Relaxed structures from a DFT study of Sc at the Σ7 (21-30)[0001] symmetric tilt grain boundary in hcp Ru

They can include metastable forms and reference structures, such as a clean host or a free molecule. Learned potentials proposed many of the starting structures, and made any amorphous part.

A bicrystal and its third vector (Ru107Sc), relaxed in r2SCAN:
108
Lattice="4.2623 7.1544 -0.0065 -4.2623 7.1544 -0.0065 0 -0.0223 24.5545" pbc="T T T"
Ru 1.067 2.715 0.561
Ru -1.065 4.311 0.601
Ru 1.065 9.869 0.561
Ru -1.065 11.469 0.587
Ru -3.198 7.283 0.973
Ru 1.068 7.283 0.979
Ru -1.065 8.84 1.767
Ru 3.197 8.841 1.773
Ru 1.066 4.815 2.068
Ru 1.066 11.97 2.068
Ru -1.065 6.302 2.34
Ru 3.197 6.301 2.338
Ru 1.066 2.236 3.13
Ru 1.066 9.391 3.13
Ru -1.065 3.786 3.307
Ru -1.066 10.94 3.294
Ru -3.196 6.847 3.839
Ru 1.066 6.847 3.832
Ru -1.065 8.361 4.277
Ru 3.198 8.359 4.284
Ru 1.066 4.292 4.775
Ru 1.066 11.447 4.775
Ru -1.065 5.838 5.042
Ru 3.197 5.837 5.037
Ru -3.196 8.879 5.725
Ru 1.066 8.879 5.731
Ru -1.065 3.26 5.983
Ru -1.065 10.414 5.979
Ru -3.197 6.344 6.529
Ru 1.066 6.344 6.523
Ru -1.065 7.873 6.913
Ru 3.197 7.871 6.914
Ru 1.066 3.784 7.444
Ru 1.064 10.939 7.444
Ru -1.065 5.321 7.684
Ru -1.065 12.473 7.678
Ru -3.197 8.394 8.389
Ru 1.067 8.394 8.396
Ru -1.065 2.77 8.686
Ru -1.065 9.927 8.67
Ru -3.202 5.833 9.126
Ru 1.073 5.833 9.119
Ru -1.066 7.341 9.521
Ru 3.197 7.35 9.536
Ru 1.087 3.271 10.15
Ru 1.044 10.425 10.15
Ru -1.066 4.811 10.282
Ru -1.066 11.995 10.316
Ru -3.152 7.836 11.105
Ru 1.022 7.837 11.112
Ru -1.065 2.249 11.333
Ru -1.066 9.339 11.439
Ru -3.163 5.478 11.671
Ru 1.031 5.48 11.664
Ru -1.065 4.405 12.845
Ru -1.065 11.567 12.849
Ru 1.036 2.768 12.868
Sc 3.197 7.142 12.943
Ru 1.096 9.923 12.868
Ru -1.065 6.975 13.308
Ru -3.158 5.433 14.074
Ru 1.029 5.433 14.067
Ru -1.066 2.321 14.428
Ru -1.065 9.467 14.351
Ru -3.157 7.94 14.681
Ru 1.026 7.939 14.689
Ru -1.065 4.87 15.448
Ru -1.065 12.046 15.418
Ru 1.078 3.334 15.612
Ru 1.054 10.489 15.613
Ru -1.065 7.416 16.161
Ru 3.197 7.409 16.21
Ru -3.194 5.91 16.598
Ru 1.064 5.909 16.592
Ru -1.065 2.82 17.085
Ru -1.065 9.99 17.076
Ru -3.192 8.439 17.345
Ru 1.063 8.439 17.352
Ru -1.065 5.396 18.06
Ru 3.197 5.391 18.051
Ru 1.065 3.854 18.303
Ru 1.068 11.008 18.303
Ru -1.066 7.93 18.826
Ru 3.197 7.93 18.825
Ru -3.194 6.405 19.245
Ru 1.064 6.405 19.239
Ru -1.065 3.328 19.773
Ru -1.066 10.48 19.754
Ru 1.065 1.797 19.987
Ru 1.067 8.951 19.987
Ru -1.065 5.874 20.72
Ru 3.197 5.873 20.713
Ru 1.067 4.344 20.989
Ru 1.065 11.499 20.989
Ru -1.064 8.434 21.414
Ru 3.197 8.429 21.422
Ru -3.196 6.916 21.88
Ru 1.066 6.916 21.874
Ru -1.065 3.861 22.477
Ru -1.065 11.016 22.464
Ru 1.066 2.288 22.585
Ru 1.066 9.443 22.585
Ru -1.065 6.402 23.509
Ru 3.197 6.405 23.497
Ru 1.066 4.942 23.747
Ru 1.066 12.097 23.747
Ru -1.065 8.769 23.941
Ru 3.197 8.771 23.948
